Relaxed structures from a DFT study of N at the Σ7 (321)[-111] symmetric tilt grain boundary in fcc Rh

They can include metastable forms and reference structures, such as a clean host or a free molecule. Learned potentials proposed many of the starting structures, and made any amorphous part.

A periodic cell (1 N and 143 Rh atoms), relaxed in r2SCAN with the first 24 atoms held:
144
Lattice="8.7772 -4.1051 0 2.1943 8.2103 0 0 0 24.8754" pbc="T T T"
Rh 4.859 -0.434 0.525
Rh 2.664 3.671 0.525
Rh 9.247 3.671 0.525
Rh 2.851 1.184 0.847
Rh 9.433 1.184 0.847
Rh 7.239 5.289 0.847
Rh 9.316 -1.677 1.377
Rh 7.122 2.428 1.377
Rh 4.928 6.534 1.377
Rh 0.515 -0.152 1.903
Rh 7.097 -0.152 1.903
Rh 4.903 3.953 1.903
Rh 3.806 -0.152 22.973
Rh 1.611 3.953 22.973
Rh 8.194 3.953 22.973
Rh 6.025 -1.676 23.498
Rh 3.831 2.429 23.498
Rh 10.413 2.429 23.498
Rh 8.336 -2.921 24.029
Rh 6.142 1.184 24.029
Rh 3.947 5.289 24.029
Rh 1.568 -0.434 24.351
Rh 8.15 -0.434 24.351
Rh 5.956 3.671 24.351
Rh 7.129 -2.779 2.429
Rh 4.935 1.326 2.429
Rh 2.74 5.432 2.427
Rh 4.917 -1.339 2.948
Rh 2.724 2.765 2.947
Rh 9.306 2.768 2.947
Rh 2.721 0.131 3.418
Rh 9.302 0.133 3.409
Rh 7.108 4.237 3.414
Rh 0.534 1.605 3.942
Rh 7.117 1.605 3.94
Rh 4.921 5.709 3.939
Rh 7.114 -1.037 4.444
Rh 4.922 3.067 4.446
Rh 2.727 7.173 4.439
Rh 4.921 0.421 4.974
Rh 2.726 4.526 4.965
Rh 9.308 4.526 4.972
Rh 4.915 -2.226 5.474
Rh 2.724 1.877 5.474
Rh 9.308 1.883 5.471
Rh 2.709 -0.761 5.967
Rh 9.296 -0.755 5.95
Rh 7.103 3.347 5.965
Rh 0.527 0.711 6.489
Rh 7.107 0.721 6.49
Rh 4.91 4.825 6.493
Rh 7.097 -1.917 6.974
Rh 4.907 2.188 6.979
Rh 2.707 6.29 6.996
Rh 4.903 -0.463 7.49
Rh 9.294 3.646 7.487
Rh 2.704 3.654 7.477
Rh 2.71 0.988 8.007
Rh 9.288 1.007 8.003
Rh 7.092 5.108 8.008
Rh 9.288 -1.644 8.486
Rh 7.097 2.462 8.527
Rh 4.894 6.56 8.516
Rh 0.517 -0.171 9.036
Rh 7.095 -0.169 9.021
Rh 4.908 3.917 9.015
Rh 7.093 -2.796 9.506
Rh 4.91 1.29 9.508
Rh 2.664 5.354 9.571
Rh 4.883 -1.367 10.041
Rh 2.701 2.703 9.999
Rh 9.266 2.753 10.042
Rh 9.252 0.089 10.505
Rh 7.104 4.231 10.546
Rh 2.741 0.109 10.552
Rh 0.505 1.618 11.028
Rh 7.12 1.623 11.119
Rh 4.864 5.668 11.132
N 3.009 5.178 11.495
Rh 6.997 -1.168 11.617
Rh 4.818 2.935 11.576
Rh 2.593 7.042 11.726
Rh 4.968 0.433 11.93
Rh 9.342 4.543 11.923
Rh 2.296 3.63 12.426
Rh 8.496 0.365 12.961
Rh 1.76 0.655 12.958
Rh 6.166 4.515 12.99
Rh 3.696 -1.193 13.251
Rh 8.139 2.854 13.278
Rh 6.054 -2.388 13.83
Rh 3.866 1.765 13.831
Rh 1.703 5.785 13.894
Rh 6.122 0.192 14.289
Rh 10.504 4.316 14.3
Rh 3.925 4.295 14.398
Rh 3.861 6.945 14.837
Rh 8.281 -1.306 14.857
Rh 6.077 2.791 14.888
Rh 8.279 1.332 15.392
Rh 1.678 1.399 15.364
Rh 6.085 5.481 15.389
Rh 3.892 -0.104 15.811
Rh 1.699 3.974 15.847
Rh 8.28 3.991 15.832
Rh 6.078 -1.581 16.367
Rh 3.873 2.516 16.387
Rh 10.456 2.533 16.366
Rh 8.261 -3.048 16.868
Rh 6.067 1.037 16.873
Rh 3.872 5.173 16.875
Rh 1.677 -0.401 17.391
Rh 8.259 -0.419 17.404
Rh 6.062 3.695 17.404
Rh 1.668 2.233 17.913
Rh 8.251 2.232 17.903
Rh 6.072 6.347 17.895
Rh 3.869 0.764 18.381
Rh 1.675 4.868 18.387
Rh 8.261 4.866 18.384
Rh 6.052 -0.723 18.929
Rh 3.856 3.391 18.922
Rh 10.44 3.384 18.917
Rh 8.252 -2.197 19.408
Rh 6.057 1.913 19.405
Rh 3.867 6.03 19.395
Rh 1.666 0.45 19.909
Rh 8.248 0.449 19.91
Rh 6.055 4.56 19.907
Rh 3.858 -1.012 20.433
Rh 1.664 3.095 20.438
Rh 8.248 3.094 20.429
Rh 6.046 -2.482 20.94
Rh 3.852 1.627 20.936
Rh 1.657 5.729 20.93
Rh 6.032 0.152 21.468
Rh 3.84 4.26 21.465
Rh 10.42 4.254 21.47
Rh 8.227 -1.323 21.928
Rh 6.034 2.784 21.925
Rh 3.839 6.889 21.928
Rh 1.656 1.337 22.449
Rh 8.24 1.339 22.449
Rh 6.044 5.443 22.452

A slab (1 N and 144 Rh atoms, net moment 10.6 μB), relaxed in r2SCAN with the first 24 atoms held:
145
Lattice="8.7772 -4.1051 0 2.1943 8.2103 0 0 0 36.84" pbc="T T F"
Rh 3.808 -0.15 16.514
Rh 1.614 3.955 16.514
Rh 8.196 3.955 16.514
Rh 6.025 -1.67 17.04
Rh 3.83 2.435 17.04
Rh 10.413 2.435 17.04
Rh 8.342 -2.913 17.57
Rh 6.148 1.192 17.57
Rh 3.953 5.297 17.57
Rh 1.571 -0.426 17.893
Rh 8.153 -0.427 17.893
Rh 5.959 3.678 17.893
Rh 4.862 -0.426 18.942
Rh 2.667 3.678 18.942
Rh 9.25 3.678 18.942
Rh 2.856 1.192 19.265
Rh 9.439 1.192 19.265
Rh 7.245 5.297 19.265
Rh 9.316 -1.67 19.795
Rh 7.122 2.435 19.795
Rh 4.927 6.54 19.795
Rh 0.517 -0.15 20.321
Rh 7.099 -0.15 20.321
Rh 4.905 3.955 20.321
Rh 1.696 0.467 6.492
Rh 8.278 0.467 6.492
Rh 6.084 4.572 6.492
Rh 3.846 -1.025 6.951
Rh 1.651 3.08 6.951
Rh 8.234 3.08 6.951
Rh 6.037 -2.502 7.414
Rh 3.842 1.603 7.414
Rh 1.648 5.708 7.414
Rh 6.041 0.14 7.868
Rh 3.847 4.245 7.868
Rh 10.43 4.245 7.868
Rh 8.213 -1.348 8.345
Rh 6.019 2.757 8.345
Rh 3.825 6.862 8.345
Rh 1.635 1.313 8.91
Rh 8.218 1.313 8.911
Rh 6.023 5.418 8.91
Rh 3.848 -0.137 9.418
Rh 1.654 3.968 9.418
Rh 8.237 3.969 9.418
Rh 6.047 -1.597 9.921
Rh 3.852 2.508 9.921
Rh 10.435 2.508 9.921
Rh 8.237 -3.061 10.416
Rh 6.043 1.044 10.416
Rh 3.848 5.149 10.416
Rh 1.642 -0.428 10.938
Rh 8.224 -0.428 10.938
Rh 6.03 3.677 10.938
Rh 1.641 2.211 11.424
Rh 8.224 2.211 11.424
Rh 6.03 6.316 11.424
Rh 3.842 0.739 11.919
Rh 1.647 4.844 11.919
Rh 8.23 4.844 11.919
Rh 6.028 -0.746 12.453
Rh 3.834 3.36 12.453
Rh 10.417 3.359 12.453
Rh 8.234 -2.212 12.944
Rh 6.04 1.893 12.944
Rh 3.845 5.998 12.944
Rh 1.651 0.436 13.453
Rh 8.234 0.436 13.453
Rh 6.04 4.541 13.453
Rh 3.846 -1.023 13.973
Rh 1.652 3.082 13.972
Rh 8.234 3.082 13.972
Rh 6.037 -2.489 14.482
Rh 3.843 1.616 14.482
Rh 1.649 5.722 14.482
Rh 6.023 0.141 15.004
Rh 3.829 4.245 15.004
Rh 10.412 4.246 15.004
Rh 8.221 -1.332 15.466
Rh 6.026 2.773 15.466
Rh 3.832 6.878 15.466
Rh 1.653 1.333 15.987
Rh 8.236 1.333 15.987
Rh 6.041 5.437 15.987
Rh 7.139 -2.772 20.848
Rh 4.943 1.333 20.849
Rh 2.75 5.438 20.849
Rh 4.931 -1.332 21.369
Rh 2.735 2.775 21.37
Rh 9.318 2.775 21.369
Rh 2.731 0.141 21.829
Rh 9.314 0.14 21.831
Rh 7.121 4.246 21.829
Rh 0.552 1.617 22.357
Rh 7.134 1.616 22.354
Rh 4.941 5.722 22.351
Rh 7.136 -1.026 22.869
Rh 4.942 3.083 22.862
Rh 2.748 7.188 22.863
Rh 4.942 0.435 23.382
Rh 2.748 4.543 23.383
Rh 9.33 4.543 23.384
Rh 4.942 -2.211 23.89
Rh 2.749 1.891 23.89
Rh 9.331 1.897 23.894
Rh 2.736 -0.744 24.38
Rh 9.322 -0.745 24.379
Rh 7.125 3.362 24.381
Rh 0.552 0.743 24.917
Rh 7.131 0.742 24.912
Rh 4.94 4.846 24.914
Rh 7.129 -1.889 25.419
Rh 4.933 2.209 25.408
Rh 2.742 6.318 25.405
Rh 4.934 -0.425 25.895
Rh 2.742 3.673 25.895
Rh 9.322 3.678 25.894
Rh 2.747 1.043 26.421
Rh 9.332 1.032 26.405
Rh 7.133 5.151 26.416
Rh 9.331 -1.602 26.936
Rh 7.142 2.506 26.912
Rh 4.946 6.619 26.916
Rh 0.55 -0.126 27.429
Rh 7.151 -0.146 27.445
Rh 4.941 3.963 27.408
Rh 7.104 -2.8 27.918
Rh 4.935 1.308 27.917
Rh 2.742 5.417 27.911
Rh 4.923 -1.346 28.47
Rh 2.737 2.76 28.487
Rh 9.329 2.775 28.46
Rh 9.352 0.186 28.937
Rh 2.74 0.142 28.986
Rh 7.13 4.259 28.952
Rh 7.145 1.64 29.428
Rh 4.948 5.7 29.422
Rh 0.607 1.607 29.488
Rh 4.948 3.089 29.88
Rh 2.768 7.116 29.882
Rh 7.068 -0.941 29.965
Rh 4.94 0.52 30.342
Rh 2.801 4.553 30.342
Rh 9.288 4.448 30.434
N 8.073 -2.244 30.838

A slab (1 N and 144 Rh atoms, net moment 11.1 μB), relaxed in r2SCAN with the first 24 atoms held:
145
Lattice="8.7772 -4.1051 0 2.1943 8.2103 0 0 0 36.84" pbc="T T F"
Rh 3.808 -0.15 16.514
Rh 1.614 3.955 16.514
Rh 8.196 3.955 16.514
Rh 6.025 -1.67 17.04
Rh 3.83 2.435 17.04
Rh 10.413 2.435 17.04
Rh 8.342 -2.913 17.57
Rh 6.148 1.192 17.57
Rh 3.953 5.297 17.57
Rh 1.571 -0.426 17.893
Rh 8.153 -0.427 17.893
Rh 5.959 3.678 17.893
Rh 4.862 -0.426 18.942
Rh 2.667 3.678 18.942
Rh 9.25 3.678 18.942
Rh 2.856 1.192 19.265
Rh 9.439 1.192 19.265
Rh 7.245 5.297 19.265
Rh 9.316 -1.67 19.795
Rh 7.122 2.435 19.795
Rh 4.927 6.54 19.795
Rh 0.517 -0.15 20.321
Rh 7.099 -0.15 20.321
Rh 4.905 3.955 20.321
Rh 1.699 0.466 6.492
Rh 8.281 0.466 6.492
Rh 6.087 4.571 6.492
Rh 3.848 -1.026 6.951
Rh 1.654 3.079 6.951
Rh 8.237 3.079 6.951
Rh 6.039 -2.504 7.414
Rh 3.845 1.601 7.414
Rh 1.651 5.707 7.414
Rh 6.044 0.139 7.868
Rh 3.85 4.244 7.868
Rh 10.433 4.244 7.868
Rh 8.216 -1.35 8.345
Rh 6.021 2.756 8.345
Rh 3.827 6.861 8.345
Rh 1.637 1.312 8.91
Rh 8.22 1.312 8.91
Rh 6.026 5.417 8.91
Rh 3.851 -0.138 9.418
Rh 1.656 3.967 9.418
Rh 8.239 3.967 9.418
Rh 6.049 -1.598 9.921
Rh 3.855 2.507 9.921
Rh 10.438 2.507 9.921
Rh 8.239 -3.062 10.416
Rh 6.045 1.043 10.416
Rh 3.851 5.148 10.416
Rh 1.644 -0.429 10.938
Rh 8.226 -0.429 10.938
Rh 6.032 3.676 10.938
Rh 1.643 2.21 11.424
Rh 8.226 2.21 11.424
Rh 6.032 6.315 11.424
Rh 3.843 0.738 11.919
Rh 1.649 4.843 11.919
Rh 8.232 4.843 11.919
Rh 6.03 -0.747 12.453
Rh 3.836 3.359 12.453
Rh 10.419 3.359 12.453
Rh 8.236 -2.213 12.944
Rh 6.041 1.892 12.944
Rh 3.847 5.997 12.944
Rh 1.653 0.435 13.453
Rh 8.236 0.435 13.453
Rh 6.041 4.54 13.453
Rh 3.847 -1.023 13.972
Rh 1.653 3.082 13.972
Rh 8.236 3.082 13.973
Rh 6.038 -2.489 14.482
Rh 3.844 1.616 14.482
Rh 1.65 5.721 14.482
Rh 6.024 0.14 15.004
Rh 3.83 4.245 15.004
Rh 10.413 4.245 15.004
Rh 8.222 -1.333 15.466
Rh 6.027 2.772 15.466
Rh 3.833 6.878 15.466
Rh 1.653 1.333 15.987
Rh 8.236 1.332 15.987
Rh 6.042 5.438 15.987
Rh 7.139 -2.772 20.847
Rh 4.944 1.334 20.847
Rh 2.749 5.437 20.848
Rh 4.93 -1.332 21.368
Rh 2.737 2.776 21.372
Rh 9.318 2.774 21.369
Rh 2.733 0.141 21.831
Rh 9.316 0.139 21.836
Rh 7.122 4.246 21.832
Rh 0.551 1.617 22.354
Rh 7.133 1.616 22.354
Rh 4.939 5.722 22.351
Rh 7.137 -1.022 22.862
Rh 4.944 3.083 22.864
Rh 2.749 7.191 22.864
Rh 4.943 0.437 23.381
Rh 2.751 4.545 23.384
Rh 9.331 4.543 23.383
Rh 4.942 -2.211 23.889
Rh 2.75 1.894 23.89
Rh 9.33 1.899 23.89
Rh 2.738 -0.743 24.38
Rh 9.322 -0.738 24.378
Rh 7.125 3.36 24.382
Rh 0.55 0.735 24.914
Rh 7.133 0.743 24.915
Rh 4.942 4.843 24.917
Rh 7.125 -1.891 25.408
Rh 4.932 2.212 25.415
Rh 2.736 6.317 25.407
Rh 4.932 -0.426 25.892
Rh 2.734 3.689 25.902
Rh 9.323 3.68 25.899
Rh 2.748 1.044 26.423
Rh 9.344 1.037 26.432
Rh 7.137 5.142 26.412
Rh 9.321 -1.605 26.884
Rh 7.152 2.505 26.915
Rh 4.953 6.61 26.908
Rh 0.565 -0.111 27.433
Rh 7.137 -0.14 27.422
Rh 4.94 3.962 27.421
Rh 7.127 -2.785 27.925
Rh 4.93 1.305 27.935
Rh 2.756 5.456 27.919
Rh 4.929 -1.349 28.478
Rh 2.766 2.744 28.466
Rh 9.322 2.772 28.478
Rh 2.759 0.097 28.956
Rh 9.271 0.197 28.993
Rh 7.149 4.262 28.97
Rh 7.116 1.61 29.437
Rh 4.95 5.681 29.416
Rh 0.545 1.587 29.558
Rh 7.058 -1.044 29.91
Rh 5.017 3.087 29.893
Rh 2.756 7.18 29.902
N 1.625 3.133 30.045
Rh 4.965 0.466 30.351
Rh 2.816 4.609 30.424
Rh 9.355 4.562 30.351

A slab (1 N and 144 Rh atoms, net moment 9.8 μB), relaxed in r2SCAN with the first 24 atoms held:
145
Lattice="8.7772 -4.1051 0 2.1943 8.2103 0 0 0 36.84" pbc="T T F"
Rh 3.808 -0.15 16.514
Rh 1.614 3.955 16.514
Rh 8.196 3.955 16.514
Rh 6.025 -1.67 17.04
Rh 3.83 2.435 17.04
Rh 10.413 2.435 17.04
Rh 8.342 -2.913 17.57
Rh 6.148 1.192 17.57
Rh 3.953 5.297 17.57
Rh 1.571 -0.426 17.893
Rh 8.153 -0.427 17.893
Rh 5.959 3.678 17.893
Rh 4.862 -0.426 18.942
Rh 2.667 3.678 18.942
Rh 9.25 3.678 18.942
Rh 2.856 1.192 19.265
Rh 9.439 1.192 19.265
Rh 7.245 5.297 19.265
Rh 9.316 -1.67 19.795
Rh 7.122 2.435 19.795
Rh 4.927 6.54 19.795
Rh 0.517 -0.15 20.321
Rh 7.099 -0.15 20.321
Rh 4.905 3.955 20.321
Rh 1.696 0.467 6.492
Rh 8.279 0.467 6.492
Rh 6.084 4.572 6.492
Rh 3.846 -1.025 6.95
Rh 1.651 3.08 6.95
Rh 8.234 3.08 6.95
Rh 6.037 -2.502 7.414
Rh 3.843 1.603 7.414
Rh 1.648 5.708 7.414
Rh 6.042 0.14 7.868
Rh 3.847 4.245 7.868
Rh 10.43 4.245 7.868
Rh 8.213 -1.348 8.344
Rh 6.019 2.757 8.344
Rh 3.825 6.862 8.344
Rh 1.635 1.313 8.91
Rh 8.218 1.313 8.91
Rh 6.024 5.418 8.91
Rh 3.849 -0.137 9.418
Rh 1.654 3.968 9.418
Rh 8.237 3.969 9.418
Rh 6.047 -1.597 9.921
Rh 3.853 2.508 9.921
Rh 10.436 2.508 9.921
Rh 8.237 -3.061 10.416
Rh 6.043 1.044 10.416
Rh 3.848 5.149 10.416
Rh 1.642 -0.428 10.938
Rh 8.224 -0.428 10.938
Rh 6.03 3.677 10.938
Rh 1.642 2.211 11.424
Rh 8.225 2.211 11.424
Rh 6.03 6.316 11.424
Rh 3.842 0.739 11.919
Rh 1.647 4.844 11.919
Rh 8.23 4.844 11.919
Rh 6.028 -0.746 12.453
Rh 3.834 3.36 12.453
Rh 10.417 3.359 12.453
Rh 8.234 -2.212 12.944
Rh 6.04 1.893 12.944
Rh 3.845 5.998 12.944
Rh 1.651 0.436 13.453
Rh 8.234 0.436 13.453
Rh 6.04 4.541 13.453
Rh 3.846 -1.023 13.972
Rh 1.652 3.082 13.972
Rh 8.235 3.082 13.972
Rh 6.037 -2.489 14.482
Rh 3.843 1.617 14.482
Rh 1.649 5.722 14.482
Rh 6.024 0.141 15.003
Rh 3.829 4.246 15.004
Rh 10.412 4.246 15.004
Rh 8.221 -1.332 15.466
Rh 6.027 2.773 15.466
Rh 3.832 6.878 15.466
Rh 1.653 1.333 15.987
Rh 8.236 1.333 15.987
Rh 6.042 5.438 15.987
Rh 7.139 -2.772 20.848
Rh 4.944 1.334 20.847
Rh 2.751 5.439 20.849
Rh 4.929 -1.331 21.366
Rh 2.733 2.775 21.368
Rh 9.319 2.774 21.369
Rh 2.731 0.144 21.835
Rh 9.316 0.141 21.834
Rh 7.122 4.247 21.829
Rh 0.549 1.614 22.362
Rh 7.135 1.616 22.351
Rh 4.94 5.723 22.351
Rh 7.135 -1.025 22.865
Rh 4.943 3.083 22.859
Rh 2.748 7.187 22.865
Rh 4.943 0.435 23.378
Rh 2.748 4.546 23.385
Rh 9.331 4.54 23.385
Rh 4.942 -2.214 23.888
Rh 2.747 1.894 23.889
Rh 9.333 1.898 23.896
Rh 2.736 -0.748 24.38
Rh 9.319 -0.736 24.383
Rh 7.127 3.361 24.378
Rh 0.552 0.743 24.921
Rh 7.136 0.738 24.91
Rh 4.939 4.843 24.911
Rh 7.13 -1.892 25.41
Rh 4.935 2.208 25.402
Rh 2.739 6.311 25.425
Rh 4.936 -0.431 25.891
Rh 2.736 3.664 25.885
Rh 9.326 3.685 25.904
Rh 2.747 1.037 26.415
Rh 9.342 1.043 26.426
Rh 7.138 5.145 26.419
Rh 9.336 -1.612 26.944
Rh 7.141 2.51 26.904
Rh 4.949 6.607 26.914
Rh 0.554 -0.138 27.439
Rh 7.148 -0.13 27.408
Rh 4.933 3.961 27.4
Rh 7.118 -2.782 27.922
Rh 4.932 1.306 27.906
Rh 2.736 5.422 27.944
Rh 4.921 -1.35 28.485
Rh 2.727 2.741 28.471
Rh 9.315 2.789 28.471
Rh 2.78 0.13 28.936
Rh 9.335 0.144 28.972
Rh 7.126 4.232 28.954
Rh 7.149 1.627 29.409
Rh 4.961 5.687 29.411
Rh 0.579 1.675 29.541
Rh 7.086 -0.904 29.884
Rh 4.947 3.069 29.871
Rh 2.777 7.052 29.993
Rh 4.968 0.506 30.339
Rh 2.815 4.509 30.341
Rh 9.12 4.839 30.474
N 8.707 -3.747 30.781

A slab (1 N and 144 Rh atoms, net moment 2.1 μB), relaxed in r2SCAN with the first 24 atoms held:
145
Lattice="8.7772 -4.1051 0 2.1943 8.2103 0 0 0 36.84" pbc="T T F"
Rh 3.808 -0.15 16.514
Rh 1.614 3.955 16.514
Rh 8.196 3.955 16.514
Rh 6.025 -1.67 17.04
Rh 3.83 2.435 17.04
Rh 10.413 2.435 17.04
Rh 8.342 -2.913 17.57
Rh 6.148 1.192 17.57
Rh 3.953 5.297 17.57
Rh 1.571 -0.426 17.893
Rh 8.153 -0.427 17.893
Rh 5.959 3.678 17.893
Rh 4.862 -0.426 18.942
Rh 2.667 3.678 18.942
Rh 9.25 3.678 18.942
Rh 2.856 1.192 19.265
Rh 9.439 1.192 19.265
Rh 7.245 5.297 19.265
Rh 9.316 -1.67 19.795
Rh 7.122 2.435 19.795
Rh 4.927 6.54 19.795
Rh 0.517 -0.15 20.321
Rh 7.099 -0.15 20.321
Rh 4.905 3.955 20.321
Rh 1.696 0.467 6.492
Rh 8.278 0.467 6.492
Rh 6.084 4.572 6.492
Rh 3.846 -1.025 6.951
Rh 1.651 3.08 6.951
Rh 8.234 3.08 6.951
Rh 6.037 -2.502 7.414
Rh 3.842 1.603 7.414
Rh 1.648 5.708 7.414
Rh 6.041 0.14 7.868
Rh 3.847 4.245 7.868
Rh 10.43 4.245 7.868
Rh 8.213 -1.348 8.345
Rh 6.019 2.757 8.345
Rh 3.825 6.862 8.345
Rh 1.635 1.313 8.91
Rh 8.218 1.313 8.911
Rh 6.023 5.418 8.91
Rh 3.848 -0.137 9.418
Rh 1.654 3.968 9.418
Rh 8.237 3.969 9.418
Rh 6.047 -1.597 9.921
Rh 3.852 2.508 9.921
Rh 10.435 2.508 9.921
Rh 8.237 -3.061 10.416
Rh 6.043 1.044 10.416
Rh 3.848 5.149 10.416
Rh 1.642 -0.428 10.938
Rh 8.224 -0.428 10.938
Rh 6.03 3.677 10.938
Rh 1.641 2.211 11.424
Rh 8.224 2.211 11.424
Rh 6.03 6.316 11.424
Rh 3.842 0.739 11.919
Rh 1.647 4.844 11.919
Rh 8.23 4.844 11.919
Rh 6.028 -0.746 12.453
Rh 3.834 3.36 12.453
Rh 10.417 3.359 12.453
Rh 8.234 -2.212 12.944
Rh 6.04 1.893 12.944
Rh 3.845 5.998 12.944
Rh 1.651 0.436 13.453
Rh 8.234 0.436 13.453
Rh 6.04 4.541 13.453
Rh 3.846 -1.023 13.973
Rh 1.652 3.082 13.972
Rh 8.234 3.082 13.972
Rh 6.037 -2.489 14.482
Rh 3.843 1.616 14.482
Rh 1.649 5.722 14.482
Rh 6.023 0.141 15.004
Rh 3.829 4.245 15.004
Rh 10.412 4.246 15.004
Rh 8.221 -1.332 15.466
Rh 6.026 2.773 15.466
Rh 3.832 6.878 15.466
Rh 1.653 1.333 15.987
Rh 8.236 1.333 15.987
Rh 6.041 5.437 15.987
Rh 7.139 -2.772 20.848
Rh 4.943 1.333 20.849
Rh 2.75 5.438 20.849
Rh 4.931 -1.332 21.369
Rh 2.735 2.775 21.37
Rh 9.318 2.775 21.369
Rh 2.731 0.141 21.829
Rh 9.314 0.14 21.831
Rh 7.121 4.246 21.829
Rh 0.552 1.617 22.357
Rh 7.134 1.616 22.354
Rh 4.941 5.722 22.351
Rh 7.136 -1.026 22.869
Rh 4.942 3.083 22.862
Rh 2.748 7.188 22.863
Rh 4.942 0.435 23.382
Rh 2.748 4.543 23.383
Rh 9.33 4.543 23.384
Rh 4.942 -2.211 23.89
Rh 2.749 1.891 23.89
Rh 9.331 1.897 23.894
Rh 2.736 -0.744 24.38
Rh 9.322 -0.745 24.379
Rh 7.125 3.362 24.381
Rh 0.552 0.743 24.917
Rh 7.131 0.742 24.912
Rh 4.94 4.846 24.914
Rh 7.129 -1.889 25.419
Rh 4.933 2.209 25.408
Rh 2.742 6.318 25.405
Rh 4.934 -0.425 25.895
Rh 2.742 3.673 25.895
Rh 9.322 3.678 25.894
Rh 2.747 1.043 26.421
Rh 9.332 1.032 26.405
Rh 7.133 5.151 26.416
Rh 9.331 -1.602 26.936
Rh 7.142 2.506 26.912
Rh 4.946 6.619 26.916
Rh 0.55 -0.126 27.429
Rh 7.151 -0.146 27.445
Rh 4.941 3.963 27.408
Rh 7.104 -2.8 27.918
Rh 4.935 1.308 27.917
Rh 2.742 5.417 27.911
Rh 4.923 -1.346 28.47
Rh 2.737 2.76 28.487
Rh 9.329 2.775 28.46
Rh 9.352 0.186 28.937
Rh 2.74 0.142 28.986
Rh 7.13 4.259 28.952
Rh 7.145 1.64 29.428
Rh 4.948 5.7 29.422
Rh 0.607 1.607 29.488
Rh 4.948 3.089 29.88
Rh 2.768 7.116 29.882
Rh 7.068 -0.941 29.965
Rh 4.94 0.52 30.342
Rh 2.801 4.553 30.342
Rh 9.288 4.448 30.434
N 8.073 -2.244 30.838

A slab (1 N and 144 Rh atoms, net moment 1.6 μB), relaxed in r2SCAN with the first 24 atoms held:
145
Lattice="8.7772 -4.1051 0 2.1943 8.2103 0 0 0 36.84" pbc="T T F"
Rh 3.808 -0.15 16.514
Rh 1.614 3.955 16.514
Rh 8.196 3.955 16.514
Rh 6.025 -1.67 17.04
Rh 3.83 2.435 17.04
Rh 10.413 2.435 17.04
Rh 8.342 -2.913 17.57
Rh 6.148 1.192 17.57
Rh 3.953 5.297 17.57
Rh 1.571 -0.426 17.893
Rh 8.153 -0.427 17.893
Rh 5.959 3.678 17.893
Rh 4.862 -0.426 18.942
Rh 2.667 3.678 18.942
Rh 9.25 3.678 18.942
Rh 2.856 1.192 19.265
Rh 9.439 1.192 19.265
Rh 7.245 5.297 19.265
Rh 9.316 -1.67 19.795
Rh 7.122 2.435 19.795
Rh 4.927 6.54 19.795
Rh 0.517 -0.15 20.321
Rh 7.099 -0.15 20.321
Rh 4.905 3.955 20.321
Rh 1.699 0.466 6.492
Rh 8.281 0.466 6.492
Rh 6.087 4.571 6.492
Rh 3.848 -1.026 6.951
Rh 1.654 3.079 6.951
Rh 8.237 3.079 6.951
Rh 6.039 -2.504 7.414
Rh 3.845 1.601 7.414
Rh 1.651 5.707 7.414
Rh 6.044 0.139 7.868
Rh 3.85 4.244 7.868
Rh 10.433 4.244 7.868
Rh 8.216 -1.35 8.345
Rh 6.021 2.756 8.345
Rh 3.827 6.861 8.345
Rh 1.637 1.312 8.91
Rh 8.22 1.312 8.91
Rh 6.026 5.417 8.91
Rh 3.851 -0.138 9.418
Rh 1.656 3.967 9.418
Rh 8.239 3.967 9.418
Rh 6.049 -1.598 9.921
Rh 3.855 2.507 9.921
Rh 10.438 2.507 9.921
Rh 8.239 -3.062 10.416
Rh 6.045 1.043 10.416
Rh 3.851 5.148 10.416
Rh 1.644 -0.429 10.938
Rh 8.226 -0.429 10.938
Rh 6.032 3.676 10.938
Rh 1.643 2.21 11.424
Rh 8.226 2.21 11.424
Rh 6.032 6.315 11.424
Rh 3.843 0.738 11.919
Rh 1.649 4.843 11.919
Rh 8.232 4.843 11.919
Rh 6.03 -0.747 12.453
Rh 3.836 3.359 12.453
Rh 10.419 3.359 12.453
Rh 8.236 -2.213 12.944
Rh 6.041 1.892 12.944
Rh 3.847 5.997 12.944
Rh 1.653 0.435 13.453
Rh 8.236 0.435 13.453
Rh 6.041 4.54 13.453
Rh 3.847 -1.023 13.972
Rh 1.653 3.082 13.972
Rh 8.236 3.082 13.973
Rh 6.038 -2.489 14.482
Rh 3.844 1.616 14.482
Rh 1.65 5.721 14.482
Rh 6.024 0.14 15.004
Rh 3.83 4.245 15.004
Rh 10.413 4.245 15.004
Rh 8.222 -1.333 15.466
Rh 6.027 2.772 15.466
Rh 3.833 6.878 15.466
Rh 1.653 1.333 15.987
Rh 8.236 1.332 15.987
Rh 6.042 5.438 15.987
Rh 7.139 -2.772 20.847
Rh 4.944 1.334 20.847
Rh 2.749 5.437 20.848
Rh 4.93 -1.332 21.368
Rh 2.737 2.776 21.372
Rh 9.318 2.774 21.369
Rh 2.733 0.141 21.831
Rh 9.316 0.139 21.836
Rh 7.122 4.246 21.832
Rh 0.551 1.617 22.354
Rh 7.133 1.616 22.354
Rh 4.939 5.722 22.351
Rh 7.137 -1.022 22.862
Rh 4.944 3.083 22.864
Rh 2.749 7.191 22.864
Rh 4.943 0.437 23.381
Rh 2.751 4.545 23.384
Rh 9.331 4.543 23.383
Rh 4.942 -2.211 23.889
Rh 2.75 1.894 23.89
Rh 9.33 1.899 23.89
Rh 2.738 -0.743 24.38
Rh 9.322 -0.738 24.378
Rh 7.125 3.36 24.382
Rh 0.55 0.735 24.914
Rh 7.133 0.743 24.915
Rh 4.942 4.843 24.917
Rh 7.125 -1.891 25.408
Rh 4.932 2.212 25.415
Rh 2.736 6.317 25.407
Rh 4.932 -0.426 25.892
Rh 2.734 3.689 25.902
Rh 9.323 3.68 25.899
Rh 2.748 1.044 26.423
Rh 9.344 1.037 26.432
Rh 7.137 5.142 26.412
Rh 9.321 -1.605 26.884
Rh 7.152 2.505 26.915
Rh 4.953 6.61 26.908
Rh 0.565 -0.111 27.433
Rh 7.137 -0.14 27.422
Rh 4.94 3.962 27.421
Rh 7.127 -2.785 27.925
Rh 4.93 1.305 27.935
Rh 2.756 5.456 27.919
Rh 4.929 -1.349 28.478
Rh 2.766 2.744 28.466
Rh 9.322 2.772 28.478
Rh 2.759 0.097 28.956
Rh 9.271 0.197 28.993
Rh 7.149 4.262 28.97
Rh 7.116 1.61 29.437
Rh 4.95 5.681 29.416
Rh 0.545 1.587 29.558
Rh 7.058 -1.044 29.91
Rh 5.017 3.087 29.893
Rh 2.756 7.18 29.902
N 1.625 3.133 30.045
Rh 4.965 0.466 30.351
Rh 2.816 4.609 30.424
Rh 9.355 4.562 30.351
